Relaxed point defects in SiN (Pbca)

Each is one defect in a periodic cell, named by the atoms that it adds and removes. Nearby atoms may have rearranged, and its site needn't be the most stable one. Unless it was free, the lattice is the bulk crystal's, which may come from another functional.

Al in place of one Si atom (AlN32Si31, charge +1), loosely relaxed in r2SCAN:
64
Lattice="0 0 -9.7174 7.3156 5.3148 -4.8587 7.3156 -5.3148 -4.8587" pbc="T T T"
Si 12.065 -0.405 -17.168
N 13.207 0.691 -16.429
N 8.752 -2.071 -15.211
N 9.604 0.74 -15.219
N 8.715 3.338 -15.175
Si 13.524 0.426 -14.741
Si 9.87 -3.118 -14.445
Al 8.487 -0.459 -14.429
Si 9.863 2.24 -14.441
N 12.392 -0.679 -13.999
N 9.533 1.973 -12.75
N 9.55 -3.35 -12.744
N 8.704 -0.687 -12.645
Si 6.217 -3.082 -12.303
Si 4.757 -0.431 -12.288
Si 12.065 -0.404 -12.318
Si 6.175 2.253 -12.292
Si 8.423 -2.237 -11.983
Si 9.84 0.429 -11.996
Si 8.407 3.086 -12.02
N 5.089 -1.97 -11.561
N 5.863 0.707 -11.56
N 13.2 0.7 -11.568
N 5.06 3.367 -11.561
N 8.707 -2.006 -10.28
N 2.283 0.631 -10.304
N 9.57 0.683 -10.3
N 8.719 3.34 -10.33
Si 4.768 -2.223 -9.874
Si 6.222 0.443 -9.879
Si 13.529 0.443 -9.881
Si 4.746 3.09 -9.873
Si 9.855 -3.099 -9.574
Si 1.106 -0.428 -9.583
Si 8.425 -0.435 -9.573
Si 9.845 2.238 -9.585
N 5.881 -3.345 -9.139
N 5.102 -0.681 -9.138
N 12.394 -0.658 -9.143
N 5.895 1.988 -9.14
N 9.564 -3.37 -7.895
N 1.421 -0.687 -7.892
N 8.753 -0.692 -7.886
N 9.53 1.986 -7.908
Si 6.225 -3.078 -7.458
Si 4.754 -0.438 -7.463
Si 6.192 2.262 -7.453
Si 8.446 -2.249 -7.157
Si 9.876 0.448 -7.166
Si 2.54 0.427 -7.147
Si 8.411 3.082 -7.147
N 5.092 -1.965 -6.709
N 5.837 0.716 -6.708
N 5.058 3.366 -6.713
N 2.244 0.667 -5.455
Si 4.765 -2.23 -5.026
Si 6.085 0.502 -5.02
Si 4.718 3.137 -5.028
Si 1.089 -0.427 -4.72
N 5.883 -3.332 -4.274
N 5.07 -0.685 -4.272
N 5.804 2.006 -4.255
N 1.413 -0.69 -3.03
Si 2.553 0.408 -2.29

Al in place of one Si atom (AlN32Si31, atomic moments summing to 0.5 μB), loosely relaxed in r2SCAN:
64
Lattice="0 0 -9.7174 7.3156 5.3148 -4.8587 7.3156 -5.3148 -4.8587" pbc="T T T"
Si 12.076 -0.408 -17.163
N 13.216 0.688 -16.421
N 8.755 -2.07 -15.202
N 9.62 0.74 -15.207
N 8.724 3.336 -15.166
Si 13.533 0.426 -14.732
Si 9.878 -3.113 -14.437
Al 8.491 -0.455 -14.42
Si 9.882 2.245 -14.432
N 12.408 -0.685 -13.989
N 9.555 -3.352 -12.735
N 9.542 1.97 -12.74
N 8.716 -0.688 -12.635
Si 6.236 -3.083 -12.293
Si 4.763 -0.43 -12.283
Si 12.072 -0.404 -12.307
Si 6.195 2.25 -12.287
Si 8.424 -2.239 -11.975
Si 9.859 0.422 -11.99
Si 8.411 3.08 -12.01
N 5.099 -1.971 -11.557
N 5.875 0.703 -11.554
N 13.21 0.7 -11.562
N 5.074 3.362 -11.556
N 8.721 -2.002 -10.272
N 2.287 0.633 -10.299
N 9.576 0.683 -10.294
N 8.733 3.341 -10.321
Si 4.769 -2.225 -9.867
Si 6.236 0.435 -9.872
Si 13.544 0.44 -9.875
Si 4.752 3.085 -9.866
Si 9.871 -3.096 -9.568
Si 1.11 -0.428 -9.576
Si 8.433 -0.432 -9.564
Si 9.865 2.238 -9.577
N 5.887 -3.347 -9.132
N 5.115 -0.684 -9.13
N 12.41 -0.665 -9.135
N 5.904 1.982 -9.137
N 9.572 -3.371 -7.886
N 1.425 -0.691 -7.885
N 8.763 -0.691 -7.874
N 9.539 1.984 -7.899
Si 6.241 -3.076 -7.451
Si 4.757 -0.434 -7.455
Si 6.211 2.259 -7.45
Si 9.89 0.446 -7.154
Si 8.447 -2.252 -7.15
Si 2.552 0.42 -7.144
Si 8.414 3.079 -7.139
N 5.106 -1.963 -6.703
N 5.846 0.717 -6.706
N 5.077 3.364 -6.707
N 2.249 0.67 -5.452
Si 4.767 -2.239 -5.02
Si 6.104 0.491 -5.017
Si 4.733 3.125 -5.021
Si 1.1 -0.428 -4.713
N 5.894 -3.335 -4.266
N 5.078 -0.69 -4.266
N 5.828 2.001 -4.252
N 1.423 -0.692 -3.023
Si 2.565 0.405 -2.282
